Relaxed structures: TiPdAl

Biaxial strain was applied to TiPdAl in the (0001) plane. Positive strain is tensile. The atoms and the rest of the lattice relaxed, so that the only stress is the imposed one.

TiPdAl (P63/mmc), relaxed in OFR2 (VASP):
{"group": "P6_3/mmc", "cell": {"a": 4.431, "c": 5.296}, "sites": [["Al", "2d", "1/3", "2/3", 0.75], ["Pd", "2c", "1/3", "2/3", 0.25], ["Ti", "2a", 0, 0, 0]]}

TiPdAl (P63/mmc), relaxed in r2SCAN+SOC (our DFT code):
{"group": "P6_3/mmc", "cell": {"a": 4.452, "c": 5.315}, "sites": [["Al", "2d", "1/3", "2/3", 0.75], ["Pd", "2c", "1/3", "2/3", 0.25], ["Ti", "2a", 0, 0, 0]]}

TiPdAl (P63/mmc), -1% biaxial strain in the (0001) plane, relaxed in r2SCAN (our DFT code):
{"group": "P6_3/mmc", "cell": {"a": 4.409, "c": 5.382}, "sites": [["Al", "2d", "1/3", "2/3", 0.75], ["Pd", "2c", "1/3", "2/3", 0.25], ["Ti", "2a", 0, 0, 0]]}

TiPdAl (P63/mmc), -1% biaxial strain in the (0001) plane, relaxed in PBEsol (our DFT code):
{"group": "P6_3/mmc", "cell": {"a": 4.397, "c": 5.296}, "sites": [["Al", "2d", "1/3", "2/3", 0.75], ["Pd", "2c", "1/3", "2/3", 0.25], ["Ti", "2a", 0, 0, 0]]}

TiPdAl (P63/mmc), -1% biaxial strain in the (0001) plane, relaxed in OFR2 (VASP):
{"group": "P6_3/mmc", "cell": {"a": 4.387, "c": 5.36}, "sites": [["Al", "2d", "1/3", "2/3", 0.75], ["Pd", "2c", "1/3", "2/3", 0.25], ["Ti", "2a", 0, 0, 0]]}

TiPdAl (P63/mmc), -1% biaxial strain in the (0001) plane, relaxed in r2SCAN+SOC (our DFT code):
{"group": "P6_3/mmc", "cell": {"a": 4.408, "c": 5.382}, "sites": [["Al", "2d", "1/3", "2/3", 0.75], ["Pd", "2c", "1/3", "2/3", 0.25], ["Ti", "2a", 0, 0, 0]]}

TiPdAl (P63/mmc), +1% biaxial strain in the (0001) plane, relaxed in r2SCAN (our DFT code):
{"group": "P6_3/mmc", "cell": {"a": 4.498, "c": 5.257}, "sites": [["Al", "2d", "1/3", "2/3", 0.75], ["Pd", "2c", "1/3", "2/3", 0.25], ["Ti", "2a", 0, 0, 0]]}

TiPdAl (P63/mmc), +1% biaxial strain in the (0001) plane, relaxed in PBEsol (our DFT code):
{"group": "P6_3/mmc", "cell": {"a": 4.486, "c": 5.2}, "sites": [["Al", "2d", "1/3", "2/3", 0.75], ["Pd", "2c", "1/3", "2/3", 0.25], ["Ti", "2a", 0, 0, 0]]}

TiPdAl (P63/mmc), +1% biaxial strain in the (0001) plane, relaxed in OFR2 (VASP):
{"group": "P6_3/mmc", "cell": {"a": 4.476, "c": 5.242}, "sites": [["Al", "2d", "1/3", "2/3", 0.75], ["Pd", "2c", "1/3", "2/3", 0.25], ["Ti", "2a", 0, 0, 0]]}

TiPdAl (P63/mmc), +1% biaxial strain in the (0001) plane, relaxed in r2SCAN+SOC (our DFT code):
{"group": "P6_3/mmc", "cell": {"a": 4.497, "c": 5.259}, "sites": [["Al", "2d", "1/3", "2/3", 0.75], ["Pd", "2c", "1/3", "2/3", 0.25], ["Ti", "2a", 0, 0, 0]]}

TiPdAl (P63/mmc), +2% biaxial strain in the (0001) plane, relaxed in r2SCAN (our DFT code):
{"group": "P6_3/mmc", "cell": {"a": 4.543, "c": 5.215}, "sites": [["Al", "2d", "1/3", "2/3", 0.75], ["Pd", "2c", "1/3", "2/3", 0.25], ["Ti", "2a", 0, 0, 0]]}

TiPdAl (P63/mmc), +2% biaxial strain in the (0001) plane, relaxed in PBEsol (our DFT code):
{"group": "P6_3/mmc", "cell": {"a": 4.53, "c": 5.16}, "sites": [["Al", "2d", "1/3", "2/3", 0.75], ["Pd", "2c", "1/3", "2/3", 0.25], ["Ti", "2a", 0, 0, 0]]}

TiPdAl (P63/mmc), +2% biaxial strain in the (0001) plane, relaxed in OFR2 (VASP):
{"group": "P6_3/mmc", "cell": {"a": 4.52, "c": 5.2}, "sites": [["Al", "2d", "1/3", "2/3", 0.75], ["Pd", "2c", "1/3", "2/3", 0.25], ["Ti", "2a", 0, 0, 0]]}

TiPdAl (P63/mmc), +2% biaxial strain in the (0001) plane, relaxed in r2SCAN+SOC (our DFT code):
{"group": "P6_3/mmc", "cell": {"a": 4.542, "c": 5.218}, "sites": [["Al", "2d", "1/3", "2/3", 0.75], ["Pd", "2c", "1/3", "2/3", 0.25], ["Ti", "2a", 0, 0, 0]]}

TiPdAl (P63/mmc), +2% biaxial strain in the (0001) plane, other dimensions held, relaxed in r2SCAN (our DFT code):
{"group": "P6_3/mmc", "cell": {"a": 4.543, "c": 5.313}, "sites": [["Al", "2d", "1/3", "2/3", 0.75], ["Pd", "2c", "1/3", "2/3", 0.25], ["Ti", "2a", 0, 0, 0]]}

TiPdAl (P63/mmc), +2% biaxial strain in the (0001) plane, other dimensions held, relaxed in PBEsol (our DFT code):
{"group": "P6_3/mmc", "cell": {"a": 4.53, "c": 5.243}, "sites": [["Al", "2d", "1/3", "2/3", 0.75], ["Pd", "2c", "1/3", "2/3", 0.25], ["Ti", "2a", 0, 0, 0]]}

TiPdAl (P63/mmc), +2% biaxial strain in the (0001) plane, other dimensions held, relaxed in OFR2 (VASP):
{"group": "P6_3/mmc", "cell": {"a": 4.52, "c": 5.295}, "sites": [["Al", "2d", "1/3", "2/3", 0.75], ["Pd", "2c", "1/3", "2/3", 0.25], ["Ti", "2a", 0, 0, 0]]}

TiPdAl (P63/mmc), +2% biaxial strain in the (0001) plane, other dimensions held, relaxed in r2SCAN+SOC (our DFT code):
{"group": "P6_3/mmc", "cell": {"a": 4.542, "c": 5.315}, "sites": [["Al", "2d", "1/3", "2/3", 0.75], ["Pd", "2c", "1/3", "2/3", 0.25], ["Ti", "2a", 0, 0, 0]]}
